Relaxed structures from a DFT study of interstitial Cu at the 30° Shockley partial in Si (Fd-3m)

They can include metastable forms and reference structures, such as a clean host or a free molecule. Learned potentials proposed many of the starting structures, and made any amorphous part.

The defect in the perfect supercell (CuSi576, net moment 1 μB), relaxed in r2SCAN:
577
Lattice="20.0042 -18.8602 0 20.0042 18.8602 0 0 0 15.3993" pbc="T T T"
Si 20.003 -16.502 -0.001
Si 22.225 -15.717 -0.001
Si 15.558 -13.357 -0.001
Si 22.224 -13.36 0
Si 17.781 -12.572 -0.001
Si 24.446 -12.574 0
Si 11.114 -10.215 -0.001
Si 17.78 -10.215 -0.001
Si 24.439 -10.217 0.002
Si 13.336 -9.429 -0.001
Si 20.002 -9.43 0
Si 26.655 -9.427 0.012
Si 13.336 -7.072 -0.001
Si 20.003 -7.073 -0.001
Si 26.668 -7.071 0
Si 8.891 -6.286 -0.001
Si 15.558 -6.286 -0.001
Si 22.225 -6.286 0
Si 28.889 -6.282 0.008
Si 8.891 -3.929 -0.001
Si 15.558 -3.929 -0.001
Si 22.225 -3.929 -0.001
Si 28.892 -3.926 0
Si 35.563 -3.926 0.001
Si 4.446 -3.143 -0.001
Si 11.113 -3.142 -0.001
Si 17.781 -3.143 -0.001
Si 24.448 -3.142 0
Si 31.11 -3.129 0.011
Si 4.445 -0.786 -0.001
Si 11.114 -0.785 -0.001
Si 17.782 -0.786 -0.001
Si 24.449 -0.785 -0.001
Si 31.116 -0.775 0.002
Si 37.785 -0.784 0
Si 0 0.001 -0.001
Si 6.668 0 -0.001
Si 13.336 0 -0.001
Si 20.004 0 -0.001
Si 26.671 0.002 -0.001
Si 33.34 0.004 0.001
Si 6.666 2.357 0
Si 13.337 2.358 0
Si 20.005 2.358 -0.001
Si 26.672 2.359 -0.001
Si 33.34 2.361 0
Si 8.889 3.143 -0.001
Si 15.559 3.143 -0.001
Si 22.227 3.144 -0.001
Si 28.894 3.146 -0.001
Si 35.563 3.146 -0.001
Si 8.888 5.501 0.001
Si 15.562 5.5 -0.001
Si 22.228 5.501 -0.001
Si 28.895 5.503 -0.001
Si 11.112 6.279 0
Si 17.783 6.286 -0.001
Si 24.45 6.287 -0.001
Si 31.118 6.288 -0.001
Si 11.106 8.637 0.013
Si 17.784 8.643 -0.001
Si 24.451 8.645 -0.001
Si 20.006 9.43 -0.001
Si 26.673 9.431 -0.001
Si 13.34 11.799 0.014
Si 20.005 11.787 0
Si 26.672 11.788 -0.001
Si 15.565 12.577 -0.001
Si 22.227 12.574 -0.001
Si 22.227 14.931 -0.001
Si 17.783 15.719 -0.001
Si 13.362 9.413 0.051
Si 18.892 -15.716 1.924
Si 18.891 -13.359 1.924
Si 25.558 -13.36 1.925
Si 14.447 -12.572 1.924
Si 21.113 -12.573 1.925
Si 14.447 -10.214 1.924
Si 21.11 -10.216 1.926
Si 27.779 -10.217 1.927
Si 10.002 -9.429 1.923
Si 16.669 -9.429 1.924
Si 23.331 -9.429 1.927
Si 30 -9.426 1.933
Si 10.002 -7.072 1.924
Si 16.669 -7.072 1.924
Si 23.336 -7.072 1.925
Si 30.003 -7.07 1.929
Si 12.224 -6.286 1.924
Si 18.892 -6.287 1.924
Si 25.558 -6.286 1.926
Si 32.222 -6.281 1.935
Si 5.557 -3.929 1.923
Si 12.225 -3.928 1.924
Si 18.892 -3.93 1.924
Si 25.559 -3.928 1.925
Si 32.229 -3.924 1.927
Si 7.779 -3.143 1.924
Si 14.447 -3.143 1.924
Si 21.115 -3.143 1.924
Si 27.782 -3.141 1.926
Si 34.452 -3.141 1.925
Si 1.111 -0.785 1.924
Si 7.779 -0.785 1.924
Si 14.448 -0.786 1.924
Si 21.116 -0.786 1.924
Si 27.782 -0.783 1.925
Si 34.451 -0.783 1.924
Si 3.334 0 1.924
Si 10.002 0 1.924
Si 16.671 0 1.924
Si 23.338 0 1.924
Si 30.004 0.006 1.927
Si 36.674 0.002 1.924
Si 3.333 2.358 1.924
Si 10.002 2.358 1.925
Si 16.672 2.357 1.924
Si 23.339 2.358 1.924
Si 30.005 2.363 1.926
Si 36.673 2.359 1.924
Si 5.555 3.143 1.925
Si 12.225 3.142 1.925
Si 18.894 3.143 1.924
Si 25.561 3.144 1.924
Si 32.228 3.146 1.925
Si 12.224 5.5 1.926
Si 18.895 5.5 1.925
Si 25.562 5.502 1.924
Si 32.229 5.503 1.924
Si 7.777 6.287 1.925
Si 14.452 6.27 1.93
Si 21.117 6.287 1.924
Si 27.784 6.288 1.924
Si 21.118 8.644 1.924
Si 27.784 8.646 1.923
Si 16.688 9.432 1.93
Si 23.34 9.431 1.924
Si 16.672 11.789 1.926
Si 23.339 11.788 1.924
Si 18.895 12.574 1.924
Si 25.561 12.574 1.924
Si 18.894 14.932 1.924
Si 21.116 15.717 1.924
Si 14.479 8.623 1.971
Si 20.003 -16.502 3.849
Si 22.226 -15.716 3.849
Si 15.558 -13.358 3.849
Si 22.225 -13.359 3.849
Si 17.78 -12.572 3.849
Si 24.447 -12.573 3.85
Si 11.113 -10.215 3.849
Si 17.779 -10.215 3.85
Si 13.335 -9.429 3.849
Si 13.335 -7.072 3.849
Si 20.003 -7.072 3.849
Si 26.67 -7.072 3.85
Si 8.891 -6.286 3.849
Si 15.558 -6.286 3.849
Si 22.225 -6.286 3.85
Si 8.891 -3.929 3.849
Si 15.558 -3.929 3.849
Si 22.225 -3.929 3.85
Si 28.894 -3.927 3.85
Si 35.564 -3.928 3.849
Si 4.446 -3.143 3.849
Si 11.113 -3.143 3.849
Si 17.781 -3.144 3.849
Si 4.445 -0.785 3.849
Si 11.114 -0.785 3.849
Si 17.782 -0.787 3.848
Si 24.449 -0.785 3.85
Si 31.117 -0.783 3.85
Si 37.786 -0.785 3.849
Si 0 0.001 3.849
Si 6.668 0 3.849
Si 13.336 0 3.849
Si 20.004 0 3.849
Si 26.671 0.002 3.85
Si 33.34 0.002 3.849
Si 6.667 2.358 3.849
Si 13.337 2.357 3.85
Si 20.005 2.357 3.849
Si 26.672 2.359 3.849
Si 33.34 2.36 3.849
Si 8.89 3.143 3.85
Si 22.228 3.144 3.849
Si 35.562 3.145 3.849
Si 8.889 5.501 3.85
Si 22.228 5.501 3.849
Si 28.895 5.504 3.849
Si 11.112 6.286 3.85
Si 24.451 6.288 3.849
Si 31.117 6.289 3.849
Si 24.452 8.645 3.848
Si 26.674 9.431 3.848
Si 20.006 11.788 3.85
Si 26.672 11.788 3.848
Si 15.56 12.575 3.85
Si 22.228 12.574 3.849
Si 22.227 14.931 3.849
Si 17.783 15.718 3.849
Si 24.447 -10.216 3.85
Si 20 -9.43 3.85
Si 26.669 -9.429 3.851
Si 28.892 -6.284 3.853
Si 24.448 -3.142 3.85
Si 31.116 -3.14 3.851
Si 15.561 3.138 3.851
Si 28.894 3.147 3.85
Si 15.563 5.494 3.855
Si 17.784 6.285 3.85
Si 11.113 8.642 3.851
Si 17.79 8.643 3.854
Si 13.333 9.433 3.861
Si 20.011 9.431 3.851
Si 13.338 11.79 3.852
Si 18.892 -15.716 5.774
Si 18.891 -13.358 5.774
Si 25.559 -13.359 5.774
Si 14.446 -12.572 5.774
Si 21.114 -12.573 5.774
Si 14.445 -10.215 5.774
Si 21.113 -10.216 5.774
Si 27.782 -10.216 5.775
Si 10.002 -9.429 5.774
Si 16.667 -9.429 5.774
Si 23.335 -9.43 5.775
Si 10.002 -7.072 5.774
Si 16.669 -7.072 5.774
Si 23.336 -7.072 5.774
Si 30.007 -7.072 5.775
Si 12.224 -6.286 5.774
Si 18.891 -6.286 5.774
Si 25.559 -6.286 5.775
Si 32.228 -6.285 5.776
Si 5.557 -3.929 5.773
Si 12.224 -3.929 5.774
Si 18.892 -3.929 5.774
Si 25.559 -3.929 5.775
Si 32.23 -3.927 5.775
Si 7.78 -3.143 5.774
Si 14.447 -3.143 5.774
Si 21.114 -3.143 5.774
Si 27.782 -3.142 5.775
Si 34.452 -3.141 5.774
Si 1.111 -0.785 5.774
Si 7.78 -0.785 5.774
Si 14.448 -0.786 5.774
Si 21.115 -0.786 5.774
Si 27.783 -0.784 5.774
Si 34.452 -0.784 5.774
Si 3.334 0 5.774
Si 10.002 0 5.774
Si 16.672 -0.004 5.774
Si 23.338 0.001 5.774
Si 30.005 0.002 5.774
Si 36.674 0.001 5.774
Si 3.333 2.358 5.774
Si 10.002 2.358 5.774
Si 16.674 2.351 5.774
Si 23.339 2.358 5.774
Si 30.006 2.36 5.774
Si 36.674 2.359 5.774
Si 5.556 3.144 5.774
Si 12.225 3.143 5.774
Si 18.895 3.142 5.774
Si 25.561 3.145 5.774
Si 32.228 3.145 5.774
Si 12.225 5.5 5.774
Si 18.897 5.499 5.774
Si 25.561 5.502 5.774
Si 32.228 5.502 5.774
Si 7.777 6.286 5.774
Si 14.448 6.284 5.774
Si 21.119 6.286 5.774
Si 27.783 6.289 5.774
Si 14.453 8.641 5.774
Si 21.124 8.644 5.774
Si 27.784 8.646 5.773
Si 10.001 9.431 5.775
Si 16.674 9.431 5.774
Si 23.344 9.431 5.773
Si 16.672 11.788 5.774
Si 23.34 11.788 5.774
Si 18.894 12.574 5.774
Si 25.562 12.574 5.774
Si 18.894 14.932 5.774
Si 21.116 15.718 5.774
Si 20.003 -16.502 7.698
Si 22.226 -15.716 7.699
Si 15.558 -13.358 7.698
Si 22.225 -13.359 7.699
Si 17.78 -12.573 7.698
Si 24.448 -12.573 7.699
Si 11.113 -10.215 7.698
Si 17.779 -10.215 7.698
Si 24.447 -10.216 7.699
Si 13.335 -9.429 7.699
Si 20 -9.43 7.698
Si 26.67 -9.429 7.699
Si 13.335 -7.072 7.699
Si 20.003 -7.072 7.699
Si 26.67 -7.072 7.7
Si 8.891 -6.286 7.699
Si 15.558 -6.286 7.699
Si 22.225 -6.286 7.699
Si 28.892 -6.284 7.697
Si 8.891 -3.929 7.698
Si 15.558 -3.929 7.699
Si 22.225 -3.929 7.699
Si 28.894 -3.927 7.7
Si 35.564 -3.927 7.699
Si 4.446 -3.143 7.698
Si 11.113 -3.143 7.699
Si 17.781 -3.144 7.699
Si 24.448 -3.143 7.7
Si 31.116 -3.141 7.699
Si 4.445 -0.785 7.698
Si 11.114 -0.785 7.699
Si 17.782 -0.787 7.699
Si 24.449 -0.785 7.699
Si 31.118 -0.783 7.698
Si 37.786 -0.785 7.698
Si 0 0.001 7.699
Si 6.668 0 7.699
Si 13.336 0 7.699
Si 20.004 0 7.699
Si 26.671 0.002 7.699
Si 33.34 0.002 7.699
Si 6.667 2.358 7.699
Si 13.337 2.357 7.699
Si 20.005 2.357 7.699
Si 26.672 2.359 7.698
Si 33.34 2.359 7.699
Si 8.89 3.143 7.699
Si 15.561 3.138 7.697
Si 22.227 3.144 7.699
Si 28.894 3.147 7.698
Si 35.562 3.145 7.699
Si 8.889 5.501 7.699
Si 15.564 5.494 7.694
Si 22.228 5.501 7.699
Si 28.894 5.504 7.698
Si 11.112 6.286 7.699
Si 17.784 6.285 7.698
Si 24.451 6.288 7.699
Si 31.117 6.288 7.698
Si 11.113 8.643 7.699
Si 17.792 8.643 7.694
Si 24.452 8.645 7.699
Si 13.333 9.433 7.688
Si 20.012 9.43 7.696
Si 26.674 9.431 7.699
Si 13.338 11.79 7.7
Si 20.006 11.788 7.698
Si 26.672 11.788 7.699
Si 15.56 12.575 7.699
Si 22.228 12.574 7.698
Si 22.228 14.932 7.698
Si 17.783 15.718 7.699
Si 18.892 -15.716 9.623
Si 18.891 -13.359 9.623
Si 25.558 -13.36 9.624
Si 14.447 -12.572 9.623
Si 21.113 -12.573 9.623
Si 14.447 -10.215 9.623
Si 21.111 -10.216 9.622
Si 27.78 -10.217 9.624
Si 10.002 -9.429 9.624
Si 16.669 -9.429 9.623
Si 23.332 -9.429 9.621
Si 30.001 -9.426 9.619
Si 10.002 -7.072 9.623
Si 16.669 -7.072 9.623
Si 23.336 -7.072 9.624
Si 30.003 -7.07 9.622
Si 12.224 -6.286 9.624
Si 18.892 -6.287 9.624
Si 25.559 -6.286 9.624
Si 32.224 -6.282 9.619
Si 5.557 -3.929 9.623
Si 12.225 -3.929 9.623
Si 18.892 -3.93 9.624
Si 25.559 -3.928 9.625
Si 32.23 -3.925 9.624
Si 7.78 -3.143 9.623
Si 14.447 -3.143 9.624
Si 21.115 -3.143 9.624
Si 27.782 -3.141 9.623
Si 34.452 -3.141 9.623
Si 1.111 -0.785 9.623
Si 7.78 -0.785 9.623
Si 14.448 -0.786 9.624
Si 21.116 -0.786 9.624
Si 27.783 -0.783 9.624
Si 34.452 -0.783 9.623
Si 3.334 0 9.623
Si 10.002 0 9.623
Si 16.671 -0.001 9.624
Si 23.338 0 9.624
Si 30.004 0.006 9.62
Si 36.674 0.002 9.623
Si 3.333 2.358 9.623
Si 10.002 2.358 9.624
Si 16.672 2.357 9.624
Si 23.339 2.358 9.624
Si 30.005 2.363 9.622
Si 36.673 2.359 9.623
Si 5.555 3.143 9.623
Si 12.225 3.143 9.624
Si 18.894 3.143 9.624
Si 25.561 3.144 9.624
Si 32.228 3.146 9.623
Si 12.224 5.5 9.622
Si 18.895 5.5 9.623
Si 25.562 5.502 9.623
Si 32.229 5.503 9.623
Si 7.778 6.287 9.624
Si 14.452 6.27 9.618
Si 21.117 6.287 9.624
Si 27.784 6.288 9.623
Si 14.481 8.622 9.575
Si 21.118 8.644 9.624
Si 27.785 8.645 9.624
Si 16.69 9.433 9.618
Si 23.34 9.431 9.624
Si 16.672 11.789 9.622
Si 23.339 11.788 9.624
Si 18.895 12.574 9.624
Si 25.561 12.574 9.624
Si 18.894 14.932 9.623
Si 21.117 15.718 9.623
Si 20.003 -16.502 11.548
Si 22.225 -15.717 11.548
Si 15.558 -13.358 11.548
Si 22.224 -13.36 11.548
Si 17.781 -12.572 11.548
Si 24.446 -12.574 11.548
Si 11.113 -10.215 11.548
Si 17.78 -10.215 11.548
Si 24.439 -10.217 11.546
Si 13.336 -9.429 11.548
Si 20.002 -9.43 11.548
Si 26.656 -9.427 11.539
Si 13.336 -7.072 11.548
Si 20.003 -7.072 11.549
Si 26.669 -7.071 11.55
Si 8.891 -6.286 11.548
Si 15.558 -6.286 11.549
Si 22.225 -6.286 11.549
Si 28.889 -6.282 11.543
Si 8.891 -3.929 11.548
Si 15.558 -3.929 11.549
Si 22.226 -3.929 11.549
Si 28.892 -3.925 11.549
Si 35.564 -3.926 11.547
Si 4.446 -3.143 11.548
Si 11.113 -3.143 11.548
Si 17.781 -3.143 11.549
Si 24.448 -3.142 11.549
Si 31.11 -3.128 11.538
Si 4.445 -0.786 11.548
Si 11.114 -0.785 11.549
Si 17.782 -0.786 11.549
Si 24.449 -0.785 11.549
Si 31.115 -0.774 11.546
Si 37.786 -0.784 11.548
Si 0 0.001 11.548
Si 6.668 0 11.548
Si 13.336 0 11.549
Si 20.004 0 11.549
Si 26.672 0.002 11.549
Si 33.34 0.004 11.547
Si 6.667 2.357 11.548
Si 13.337 2.358 11.548
Si 20.005 2.358 11.549
Si 26.672 2.359 11.549
Si 33.34 2.361 11.548
Si 8.89 3.143 11.549
Si 15.559 3.143 11.549
Si 22.227 3.144 11.549
Si 28.894 3.146 11.548
Si 35.563 3.146 11.548
Si 8.888 5.501 11.548
Si 15.562 5.5 11.549
Si 22.228 5.501 11.549
Si 28.895 5.503 11.548
Si 11.112 6.28 11.55
Si 17.783 6.286 11.549
Si 24.45 6.287 11.548
Si 31.118 6.288 11.548
Si 11.106 8.637 11.54
Si 17.785 8.643 11.549
Si 24.451 8.645 11.548
Si 13.365 9.409 11.496
Si 20.006 9.431 11.549
Si 26.673 9.431 11.548
Si 13.341 11.797 11.54
Si 20.004 11.788 11.549
Si 26.672 11.788 11.548
Si 15.565 12.577 11.549
Si 22.227 12.574 11.549
Si 22.227 14.931 11.548
Si 17.783 15.718 11.548
Si 18.893 -15.714 13.473
Si 18.892 -13.357 13.473
Si 25.552 -13.364 13.474
Si 14.447 -12.572 13.473
Si 21.115 -12.572 13.473
Si 14.447 -10.215 13.473
Si 21.113 -10.215 13.474
Si 27.723 -10.234 13.476
Si 10.002 -9.429 13.473
Si 16.669 -9.429 13.473
Si 23.334 -9.429 13.474
Si 29.948 -9.448 13.476
Si 10.002 -7.072 13.473
Si 16.669 -7.072 13.473
Si 23.336 -7.072 13.474
Si 29.994 -7.06 13.475
Si 12.224 -6.286 13.473
Si 18.892 -6.287 13.474
Si 25.559 -6.285 13.475
Si 32.227 -6.22 13.477
Si 5.557 -3.929 13.473
Si 12.225 -3.928 13.473
Si 18.892 -3.929 13.474
Si 25.559 -3.928 13.474
Si 32.229 -3.862 13.474
Si 7.78 -3.143 13.473
Si 14.447 -3.143 13.473
Si 21.114 -3.143 13.474
Si 27.782 -3.142 13.475
Si 34.465 -3.129 13.474
Si 1.11 -0.786 13.473
Si 7.779 -0.785 13.473
Si 14.448 -0.785 13.473
Si 21.116 -0.785 13.474
Si 27.783 -0.784 13.474
Si 34.454 -0.775 13.474
Si 3.333 -0.001 13.473
Si 10.002 0 13.474
Si 16.671 0 13.473
Si 23.338 0.001 13.474
Si 30.004 0.004 13.474
Si 36.678 0.005 13.473
Si 3.33 2.355 13.473
Si 10.001 2.358 13.474
Si 16.671 2.357 13.474
Si 23.339 2.358 13.474
Si 30.005 2.361 13.474
Si 36.676 2.362 13.473
Si 5.553 3.14 13.473
Si 12.224 3.14 13.474
Si 18.894 3.143 13.474
Si 25.561 3.144 13.474
Si 32.228 3.145 13.473
Si 12.224 5.497 13.474
Si 18.895 5.501 13.474
Si 25.561 5.502 13.473
Si 32.229 5.503 13.473
Si 7.771 6.273 13.474
Si 14.447 6.28 13.474
Si 21.117 6.287 13.474
Si 27.784 6.288 13.473
Si 14.458 8.638 13.474
Si 21.117 8.644 13.473
Si 27.784 8.645 13.473
Si 16.678 9.434 13.474
Si 23.34 9.43 13.473
Cu 12.229 10.222 13.467
Si 16.673 11.79 13.474
Si 23.339 11.788 13.473
Si 18.895 12.575 13.474
Si 25.561 12.574 13.473
Si 18.893 14.932 13.473
Si 21.116 15.717 13.473
